Relaxed structures from a DFT study of the surface groups on GaN(10-10), with one OH on each top Ga and one H on each top N

They can include metastable forms, forms that only their symmetry keeps from distorting, and reference structures, such as a clean host or a free molecule. Many lattices were held, and may come from another functional. Learned potentials proposed many of the starting structures, and made any amorphous part.

A slab (48 Ga, 24 H, 48 N and 12 O atoms), relaxed in r2SCAN+rVV10 with the first 66 atoms held:
132
Lattice="10.8451 0 0 -4.9375 9.0948 0 0 0 24" pbc="T T F"
H 3.904 1.334 4.75
H 6.695 2.85 4.751
H -1.358 4.366 4.751
H 1.434 5.881 4.75
H 4.227 7.397 4.75
H -3.826 8.913 4.75
O 1.875 0.175 5.224
O 4.667 1.692 5.224
O 7.458 3.207 5.224
O -0.595 4.723 5.224
O 2.197 6.238 5.224
O 4.99 7.754 5.224
H 8.355 1.286 6.02
H 0.302 2.801 6.02
H 3.094 4.317 6.02
H 5.886 5.833 6.02
H -2.167 7.349 6.02
H 0.626 8.865 6.02
Ga 1.416 0.73 6.897
Ga 4.208 2.245 6.897
Ga 7 3.761 6.897
Ga -1.053 5.277 6.897
Ga 1.739 6.793 6.897
Ga 4.531 8.308 6.897
N 8.535 0.926 6.963
N 0.482 2.442 6.963
N 3.274 3.957 6.963
N 6.067 5.473 6.963
N -1.986 6.989 6.963
N 0.806 8.505 6.963
Ga 6.812 0.773 7.839
N 3.098 0.956 7.839
Ga -1.241 2.288 7.839
N 5.89 2.471 7.839
Ga 1.551 3.804 7.839
N -2.163 3.987 7.839
Ga 4.343 5.32 7.839
N 0.629 5.503 7.839
Ga -3.71 6.836 7.839
N 3.421 7.019 7.839
Ga -0.918 8.352 7.839
N -4.632 8.535 7.839
Ga 0.002 0.001 9.667
N 7.124 0.199 9.665
Ga 2.794 1.516 9.667
N -0.929 1.715 9.665
Ga 5.586 3.032 9.668
N 1.863 3.231 9.665
Ga -2.467 4.548 9.668
N 4.656 4.747 9.665
Ga 0.325 6.064 9.667
N -3.397 6.262 9.665
Ga 3.117 7.58 9.667
N -0.605 7.778 9.665
Ga 5.424 0.001 10.587
N 1.701 0.199 10.589
Ga 8.216 1.518 10.588
N 4.494 1.715 10.589
Ga 0.163 3.033 10.587
N 7.285 3.231 10.591
Ga 2.955 4.549 10.587
N -0.767 4.746 10.589
Ga 5.747 6.064 10.588
N 2.025 6.262 10.589
Ga -2.306 7.58 10.587
N 4.817 7.778 10.589
Ga 1.398 0.758 12.427
N 8.52 0.957 12.423
Ga 4.19 2.275 12.427
N 0.468 2.472 12.423
Ga 6.981 3.79 12.427
N 3.259 3.989 12.423
Ga -1.071 5.306 12.427
N 6.051 5.505 12.424
Ga 1.722 6.822 12.427
N -2.001 7.02 12.423
Ga 4.512 8.338 12.426
N 0.79 8.536 12.423
Ga -1.231 2.274 13.349
Ga 1.559 3.789 13.349
Ga -3.7 6.822 13.349
Ga -0.91 8.337 13.349
Ga 6.82 0.758 13.35
N 3.098 0.956 13.354
N 5.889 2.473 13.356
N -2.164 3.988 13.355
Ga 4.351 5.306 13.351
N 0.629 5.504 13.354
N 3.421 7.02 13.355
N -4.632 8.536 13.354
Ga -0.006 0.015 15.184
N 7.126 0.199 15.182
Ga 2.787 1.53 15.184
N -0.927 1.715 15.18
Ga 5.579 3.047 15.185
N 1.865 3.23 15.181
Ga -2.474 4.563 15.184
N 4.657 4.747 15.183
Ga 0.318 6.077 15.185
N -3.395 6.263 15.18
Ga 3.111 7.595 15.185
N -0.604 7.777 15.181
N 1.719 0.169 16.065
Ga 8.234 1.487 16.128
N 4.511 1.685 16.065
Ga 0.179 3.002 16.128
N 7.304 3.202 16.065
Ga 2.97 4.517 16.129
N -0.75 4.717 16.065
Ga 5.765 6.035 16.128
N 2.043 6.233 16.065
Ga -2.29 7.549 16.128
N 4.835 7.749 16.065
Ga 0.501 9.064 16.129
H 1.512 0.522 17.007
H 4.304 2.037 17.007
H 7.098 3.555 17.007
H -0.956 5.069 17.007
H 1.836 6.585 17.007
H 4.629 8.102 17.007
O 8.455 0.792 17.804
O 0.401 2.307 17.805
O 3.188 3.82 17.805
O 5.99 5.341 17.804
O -2.07 6.854 17.805
O 0.723 8.369 17.805
H 9.174 1.239 18.273
H 1.121 2.753 18.272
H 3.904 4.268 18.278
H 6.712 5.786 18.27
H -1.351 7.301 18.274
H 1.44 8.817 18.275

A slab (48 Ga, 24 H, 48 N and 12 O atoms), relaxed in rev-vdW-DF2 with the first 66 atoms held:
132
Lattice="10.8451 0 0 -4.9375 9.0948 0 0 0 24" pbc="T T F"
H 3.904 1.334 4.75
H 6.695 2.85 4.751
H -1.358 4.366 4.751
H 1.434 5.881 4.75
H 4.227 7.397 4.75
H -3.826 8.913 4.75
O 1.875 0.175 5.224
O 4.667 1.692 5.224
O 7.458 3.207 5.224
O -0.595 4.723 5.224
O 2.197 6.238 5.224
O 4.99 7.754 5.224
H 8.355 1.286 6.02
H 0.302 2.801 6.02
H 3.094 4.317 6.02
H 5.886 5.833 6.02
H -2.167 7.349 6.02
H 0.626 8.865 6.02
Ga 1.416 0.73 6.897
Ga 4.208 2.245 6.897
Ga 7 3.761 6.897
Ga -1.053 5.277 6.897
Ga 1.739 6.793 6.897
Ga 4.531 8.308 6.897
N 8.535 0.926 6.963
N 0.482 2.442 6.963
N 3.274 3.957 6.963
N 6.067 5.473 6.963
N -1.986 6.989 6.963
N 0.806 8.505 6.963
Ga 6.812 0.773 7.839
N 3.098 0.956 7.839
Ga -1.241 2.288 7.839
N 5.89 2.471 7.839
Ga 1.551 3.804 7.839
N -2.163 3.987 7.839
Ga 4.343 5.32 7.839
N 0.629 5.503 7.839
Ga -3.71 6.836 7.839
N 3.421 7.019 7.839
Ga -0.918 8.352 7.839
N -4.632 8.535 7.839
Ga 0.002 0.001 9.667
N 7.124 0.199 9.665
Ga 2.794 1.516 9.667
N -0.929 1.715 9.665
Ga 5.586 3.032 9.668
N 1.863 3.231 9.665
Ga -2.467 4.548 9.668
N 4.656 4.747 9.665
Ga 0.325 6.064 9.667
N -3.397 6.262 9.665
Ga 3.117 7.58 9.667
N -0.605 7.778 9.665
Ga 5.424 0.001 10.587
N 1.701 0.199 10.589
Ga 8.216 1.518 10.588
N 4.494 1.715 10.589
Ga 0.163 3.033 10.587
N 7.285 3.231 10.591
Ga 2.955 4.549 10.587
N -0.767 4.746 10.589
Ga 5.747 6.064 10.588
N 2.025 6.262 10.589
Ga -2.306 7.58 10.587
N 4.817 7.778 10.589
Ga 1.398 0.756 12.44
N 8.52 0.957 12.435
Ga 4.19 2.272 12.44
N 0.467 2.473 12.434
Ga 6.982 3.788 12.441
N 3.259 3.989 12.435
Ga -1.07 5.304 12.44
N 6.051 5.505 12.435
Ga 1.722 6.819 12.44
N -2.002 7.021 12.434
Ga 4.514 8.335 12.44
N 0.79 8.536 12.435
Ga 6.822 0.755 13.376
N 3.097 0.956 13.38
Ga -1.231 2.27 13.376
N 5.889 2.472 13.38
Ga 1.561 3.786 13.376
N -2.164 3.988 13.38
Ga 4.353 5.302 13.376
N 0.629 5.503 13.38
Ga -3.699 6.818 13.375
N 3.42 7.019 13.38
Ga -0.907 8.334 13.376
N -4.632 8.535 13.38
Ga -0.004 0.011 15.218
N 7.125 0.2 15.219
Ga 2.788 1.527 15.217
N -0.928 1.716 15.219
Ga 5.58 3.043 15.218
N 1.865 3.232 15.219
Ga -2.473 4.559 15.218
N 4.656 4.747 15.22
Ga 0.32 6.074 15.217
N -3.396 6.263 15.219
Ga 3.112 7.59 15.218
N -0.604 7.779 15.219
N 1.718 0.171 16.116
N 4.51 1.687 16.117
N 7.302 3.203 16.117
N -0.751 4.718 16.116
N 2.041 6.234 16.117
N 4.833 7.75 16.117
Ga 8.232 1.485 16.183
Ga 0.18 3 16.183
Ga 2.971 4.516 16.183
Ga 5.764 6.032 16.184
Ga -2.289 7.548 16.183
Ga 0.503 9.064 16.184
H 1.502 0.541 17.061
H 4.293 2.056 17.061
H 7.086 3.573 17.061
H -0.967 5.088 17.061
H 1.824 6.604 17.061
H 4.617 8.12 17.061
O 8.462 0.774 17.868
O 0.41 2.29 17.868
O 3.198 3.804 17.868
O 5.997 5.323 17.868
O -2.061 6.837 17.868
O 0.732 8.353 17.868
H 9.181 1.238 18.342
H 1.129 2.754 18.341
H 3.915 4.269 18.346
H 6.717 5.787 18.34
H -1.342 7.301 18.343
H 1.45 8.817 18.343

A slab (48 Ga, 24 H, 48 N and 12 O atoms), relaxed in PBEsol with the first 66 atoms held:
132
Lattice="10.8451 0 0 -4.9375 9.0948 0 0 0 24" pbc="T T F"
H 3.904 1.334 4.75
H 6.695 2.85 4.751
H -1.358 4.366 4.751
H 1.434 5.881 4.75
H 4.227 7.397 4.75
H -3.826 8.913 4.75
O 1.875 0.175 5.224
O 4.667 1.692 5.224
O 7.458 3.207 5.224
O -0.595 4.723 5.224
O 2.197 6.238 5.224
O 4.99 7.754 5.224
H 8.355 1.286 6.02
H 0.302 2.801 6.02
H 3.094 4.317 6.02
H 5.886 5.833 6.02
H -2.167 7.349 6.02
H 0.626 8.865 6.02
Ga 1.416 0.73 6.897
Ga 4.208 2.245 6.897
Ga 7 3.761 6.897
Ga -1.053 5.277 6.897
Ga 1.739 6.793 6.897
Ga 4.531 8.308 6.897
N 8.535 0.926 6.963
N 0.482 2.442 6.963
N 3.274 3.957 6.963
N 6.067 5.473 6.963
N -1.986 6.989 6.963
N 0.806 8.505 6.963
Ga 6.812 0.773 7.839
N 3.098 0.956 7.839
Ga -1.241 2.288 7.839
N 5.89 2.471 7.839
Ga 1.551 3.804 7.839
N -2.163 3.987 7.839
Ga 4.343 5.32 7.839
N 0.629 5.503 7.839
Ga -3.71 6.836 7.839
N 3.421 7.019 7.839
Ga -0.918 8.352 7.839
N -4.632 8.535 7.839
Ga 0.002 0.001 9.667
N 7.124 0.199 9.665
Ga 2.794 1.516 9.667
N -0.929 1.715 9.665
Ga 5.586 3.032 9.668
N 1.863 3.231 9.665
Ga -2.467 4.548 9.668
N 4.656 4.747 9.665
Ga 0.325 6.064 9.667
N -3.397 6.262 9.665
Ga 3.117 7.58 9.667
N -0.605 7.778 9.665
Ga 5.424 0.001 10.587
N 1.701 0.199 10.589
Ga 8.216 1.518 10.588
N 4.494 1.715 10.589
Ga 0.163 3.033 10.587
N 7.285 3.231 10.591
Ga 2.955 4.549 10.587
N -0.767 4.746 10.589
Ga 5.747 6.064 10.588
N 2.025 6.262 10.589
Ga -2.306 7.58 10.587
N 4.817 7.778 10.589
Ga 1.397 0.759 12.424
N 8.521 0.957 12.422
Ga 4.189 2.275 12.424
N 0.468 2.473 12.422
Ga 6.981 3.791 12.425
N 3.26 3.989 12.422
Ga -1.072 5.307 12.424
N 6.052 5.505 12.422
Ga 1.72 6.823 12.424
N -2.001 7.021 12.422
Ga 4.513 8.339 12.424
N 0.791 8.537 12.422
Ga 6.821 0.759 13.346
N 3.097 0.957 13.349
Ga -1.232 2.275 13.346
N 5.889 2.473 13.35
Ga 1.56 3.791 13.346
N -2.164 3.988 13.349
Ga 4.352 5.307 13.347
N 0.628 5.504 13.349
Ga -3.701 6.823 13.346
N 3.421 7.02 13.349
Ga -0.909 8.338 13.346
N -4.632 8.536 13.349
Ga -0.006 0.014 15.176
N 7.126 0.202 15.178
Ga 2.786 1.53 15.175
N -0.927 1.717 15.177
Ga 5.578 3.046 15.176
N 1.865 3.233 15.177
Ga -2.475 4.562 15.176
N 4.657 4.749 15.179
Ga 0.317 6.077 15.175
N -3.396 6.265 15.177
Ga 3.109 7.593 15.176
N -0.604 7.781 15.177
N 1.716 0.173 16.061
Ga 8.23 1.491 16.123
N 4.508 1.688 16.062
Ga 0.177 3.006 16.122
N 7.3 3.204 16.062
Ga 2.969 4.522 16.123
N -0.753 4.72 16.061
Ga 5.761 6.038 16.123
N 2.039 6.236 16.061
Ga -2.292 7.554 16.122
N 4.831 7.752 16.061
Ga 0.5 9.07 16.123
H 1.492 0.558 17
H 4.283 2.073 17.001
H 7.077 3.591 17.001
H -0.977 5.106 17.001
H 1.815 6.622 17.001
H 4.607 8.138 17.001
O 8.493 0.768 17.787
O 0.44 2.284 17.786
O 3.227 3.797 17.787
O 6.027 5.317 17.787
O -2.031 6.831 17.786
O 0.762 8.346 17.787
H 9.224 1.231 18.244
H 1.174 2.746 18.241
H 6.768 5.774 18.237
H -1.302 7.296 18.245
H 1.491 8.812 18.246
H 3.951 4.265 18.251
